Relaxed crystal structures

Ti2P3 (P63/mmc), relaxed in r2SCAN:
{"group": "P6_3/mmc", "cell": {"a": 3.508, "c": 15.976}, "sites": [["Ti", "4f", "1/3", "2/3", 0.1544], ["P", "2d", "2/3", "1/3", 0.25], ["P", "4e", 0, 0, 0.0671]]}

Ti2P3 (P63/mmc), no spin, relaxed in r2SCAN:
{"group": "P6_3/mmc", "cell": {"a": 3.526, "c": 14.244}, "sites": [["Ti", "4f", "1/3", "2/3", 0.1398], ["P", "2b", 0, 0, 0.25], ["P", "4f", "2/3", "1/3", 0.0412]]}

Ti8P9 (P-3m1), relaxed in r2SCAN:
{"group": "P-3m1", "cell": {"a": 3.494, "c": 25.585}, "sites": [["P", "2c", 0, 0, 0.0422], ["Ti", "2d", "1/3", "2/3", 0.0964], ["P", "2d", "2/3", "1/3", 0.1572], ["Ti", "2d", "1/3", "2/3", 0.2178], ["P", "2c", 0, 0, 0.2714], ["Ti", "2d", "2/3", "1/3", 0.3248], ["P", "2d", "1/3", "2/3", 0.3857], ["Ti", "2d", "2/3", "1/3", 0.4467], ["P", "1b", 0, 0, 0.5]]}

Ti2P3 (R-3m), relaxed in r2SCAN:
{"group": "R-3m", "cell": {"a": 3.529, "c": 23.379}, "sites": [["P", "3a", 0, 0, 0], ["Ti", "6c", 0, 0, 0.2734], ["P", "6c", 0, 0, 0.4545]]}

Ti3P4 (R-3m), relaxed in r2SCAN:
{"group": "R-3m", "cell": {"a": 3.512, "c": 32.794}, "sites": [["Ti", "3a", 0, 0, 0], ["Ti", "6c", 0, 0, 0.0915], ["P", "6c", 0, 0, 0.2882], ["P", "6c", 0, 0, 0.4673]]}

Ti8P9 (C2/m), relaxed in r2SCAN:
{"group": "C2/m", "cell": {"a": 6.072, "b": 10.518, "c": 8.955, "beta": 103.08}, "sites": [["Ti", "4g", 0, 0.3335, 0], ["Ti", "4i", 0.1134, 0, 0.3405], ["Ti", "8j", 0.1128, 0.333, 0.3398], ["P", "4i", 0.7258, 0, 0.1657], ["P", "8j", 0.7201, 0.3352, 0.1665], ["P", "2d", 0, 0.5, 0.5], ["P", "4h", 0, 0.167, 0.5]]}

TiP (R-3m), no spin, relaxed in r2SCAN:
{"group": "R-3m", "cell": {"a": 3.488, "c": 26.639}, "sites": [["Ti", "3a", 0, 0, 0], ["Ti", "6c", 0, 0, 0.1149], ["P", "6c", 0, 0, 0.2767], ["P", "3b", 0, 0, 0.5]]}

Ti8P9 (P63/mmc), relaxed in r2SCAN:
{"group": "P6_3/mmc", "cell": {"a": 3.499, "c": 50.783}, "sites": [["P", "4e", 0, 0, 0.0209], ["Ti", "4f", "1/3", "2/3", 0.0495], ["P", "4f", "2/3", "1/3", 0.0772], ["Ti", "4e", 0, 0, 0.1043], ["P", "4f", "1/3", "2/3", 0.135], ["Ti", "4e", 0, 0, 0.1657], ["P", "4f", "2/3", "1/3", 0.1925], ["Ti", "4f", "1/3", "2/3", 0.2193], ["P", "2b", 0, 0, 0.25]]}
